Relaxed structures from a DFT study of CH2C(CH2)C(CH2)CH2 adsorbed on Al-terminated RuAl(100)

They can include metastable forms and reference structures, such as a clean host or a free molecule. Learned potentials proposed many of the starting structures, and made any amorphous part.

A slab (Al48C6H8Ru36), relaxed in rev-vdW-DF2 with the first 48 atoms held:
98
Lattice="10.7907 0 0 -4.1503 9.9606 0 0 0 25" pbc="T T F"
Al 0 0 6
Al 4.15 0.83 6
Al 8.3 1.66 6
Al 1.66 2.49 6
Al 5.81 3.32 6
Al -0.83 4.15 6
Al 3.32 4.98 6
Al 7.471 5.81 6
Al 0.83 6.64 6
Al 4.98 7.471 6
Al -1.66 8.3 6
Al 2.49 9.131 6
Ru 2.075 0.415 7.496
Ru 6.225 1.245 7.496
Ru -0.415 2.075 7.496
Ru 3.735 2.905 7.496
Ru 7.886 3.735 7.496
Ru 1.245 4.565 7.496
Ru 5.395 5.395 7.496
Ru -1.245 6.225 7.496
Ru 2.905 7.056 7.496
Ru 7.055 7.886 7.496
Ru 0.415 8.716 7.496
Ru 4.565 9.546 7.496
Al 0 0 8.993
Al 4.15 0.83 8.993
Al 8.3 1.66 8.993
Al 1.66 2.49 8.993
Al 5.81 3.32 8.993
Al -0.83 4.15 8.993
Al 3.32 4.98 8.993
Al 7.471 5.81 8.993
Al 0.83 6.64 8.993
Al 4.98 7.471 8.993
Al -1.66 8.3 8.993
Al 2.49 9.131 8.993
Ru 2.075 0.415 10.489
Ru 6.225 1.245 10.489
Ru -0.415 2.075 10.489
Ru 3.735 2.905 10.489
Ru 7.886 3.735 10.489
Ru 1.245 4.565 10.489
Ru 5.395 5.395 10.489
Ru -1.245 6.225 10.489
Ru 2.905 7.056 10.489
Ru 7.055 7.886 10.489
Ru 0.415 8.716 10.489
Ru 4.565 9.546 10.489
Al 4.148 0.816 11.969
Al 8.303 1.675 11.969
Al 1.658 2.492 11.973
Al 5.823 3.328 11.969
Al -0.829 4.155 11.994
Al 3.318 4.982 11.973
Al 7.474 5.813 11.994
Al 0.827 6.637 11.994
Al 4.983 7.469 11.973
Al -1.662 8.296 11.994
Al 2.478 9.123 11.969
Al -4.148 9.959 11.973
Ru 2.078 0.402 13.524
Ru 6.226 1.245 13.501
Ru -0.418 2.088 13.524
Ru 3.744 2.899 13.508
Ru 1.231 4.575 13.541
Ru 5.409 5.398 13.524
Ru -1.245 6.225 13.519
Ru 2.892 7.053 13.524
Ru 7.071 7.876 13.541
Ru 4.557 9.551 13.508
Ru 7.905 3.765 13.552
Ru 0.396 8.686 13.551
Al 10.789 0.001 14.772
Al 4.153 0.814 14.779
Al 8.298 1.676 14.779
Al 1.663 2.489 14.772
Al 5.826 3.324 14.78
Al 3.322 4.979 14.772
Al 4.979 7.472 14.772
Al 2.475 9.127 14.779
Al -0.822 4.173 14.979
Al 7.49 5.826 14.98
Al 0.812 6.625 14.978
Al -1.667 8.278 14.979
C -0.717 4.389 17.113
C 7.65 6.006 17.113
C 0.655 6.445 17.112
C -1.768 8.062 17.113
C -0.631 5.817 17.225
C -1.854 6.634 17.225
H 0.185 3.848 17.42
H 1.501 5.819 17.419
H 6.805 6.632 17.421
H -2.67 8.604 17.422
H -1.628 3.909 17.48
H 7.557 4.981 17.482
H 0.749 7.47 17.48
H -0.856 8.542 17.48

A slab (Al48C6H8Ru36), relaxed in rev-vdW-DF2 with the first 48 atoms held:
98
Lattice="10.7907 0 0 -4.1503 9.9606 0 0 0 25" pbc="T T F"
Al 0 0 6
Al 4.15 0.83 6
Al 8.3 1.66 6
Al 1.66 2.49 6
Al 5.81 3.32 6
Al -0.83 4.15 6
Al 3.32 4.98 6
Al 7.471 5.81 6
Al 0.83 6.64 6
Al 4.98 7.471 6
Al -1.66 8.3 6
Al 2.49 9.131 6
Ru 2.075 0.415 7.496
Ru 6.225 1.245 7.496
Ru -0.415 2.075 7.496
Ru 3.735 2.905 7.496
Ru 7.886 3.735 7.496
Ru 1.245 4.565 7.496
Ru 5.395 5.395 7.496
Ru -1.245 6.225 7.496
Ru 2.905 7.056 7.496
Ru 7.055 7.886 7.496
Ru 0.415 8.716 7.496
Ru 4.565 9.546 7.496
Al 0 0 8.993
Al 4.15 0.83 8.993
Al 8.3 1.66 8.993
Al 1.66 2.49 8.993
Al 5.81 3.32 8.993
Al -0.83 4.15 8.993
Al 3.32 4.98 8.993
Al 7.471 5.81 8.993
Al 0.83 6.64 8.993
Al 4.98 7.471 8.993
Al -1.66 8.3 8.993
Al 2.49 9.131 8.993
Ru 2.075 0.415 10.489
Ru 6.225 1.245 10.489
Ru -0.415 2.075 10.489
Ru 3.735 2.905 10.489
Ru 7.886 3.735 10.489
Ru 1.245 4.565 10.489
Ru 5.395 5.395 10.489
Ru -1.245 6.225 10.489
Ru 2.905 7.056 10.489
Ru 7.055 7.886 10.489
Ru 0.415 8.716 10.489
Ru 4.565 9.546 10.489
Al 1.66 2.49 11.948
Al 4.174 0.827 11.973
Al 8.262 1.653 11.987
Al 5.849 3.327 11.987
Al -0.853 4.154 11.973
Al 3.34 4.997 11.977
Al 7.45 5.817 11.999
Al 0.822 6.686 11.973
Al 4.98 7.471 11.994
Al -1.652 8.255 11.973
Al 2.51 9.124 11.999
Al 6.619 9.945 11.977
Ru 2.079 0.396 13.409
Ru 1.241 4.584 13.41
Ru -0.424 2.074 13.455
Ru 3.745 2.907 13.455
Ru 6.176 1.228 13.58
Ru 7.935 3.753 13.58
Ru 5.349 5.385 13.583
Ru -1.242 6.172 13.558
Ru 2.912 7.015 13.565
Ru 7.048 7.926 13.565
Ru 0.412 8.769 13.558
Ru 4.611 9.556 13.583
Al 1.661 2.49 14.725
Al 8.301 1.666 14.788
Al 5.81 3.314 14.787
Al 7.451 5.829 14.813
Al 0.822 6.646 14.761
Al 4.98 7.47 14.84
Al -1.652 8.294 14.761
Al 2.509 9.113 14.813
Al 0.111 0.123 15.053
Al 3.998 0.905 15.055
Al -0.677 4.076 15.057
Al 3.208 4.858 15.053
C 1.798 1.795 16.933
C 1.522 3.184 16.933
C 0.699 0.754 16.956
C 3.211 1.254 16.957
C 0.11 3.726 16.958
C 2.622 4.224 16.956
H 3.217 0.296 17.504
H -0.201 1.126 17.473
H 3.898 1.939 17.479
H -0.578 3.041 17.481
H 3.522 3.85 17.47
H 0.104 4.684 17.505
H 2.266 5.109 17.511
H -3.093 9.83 17.508
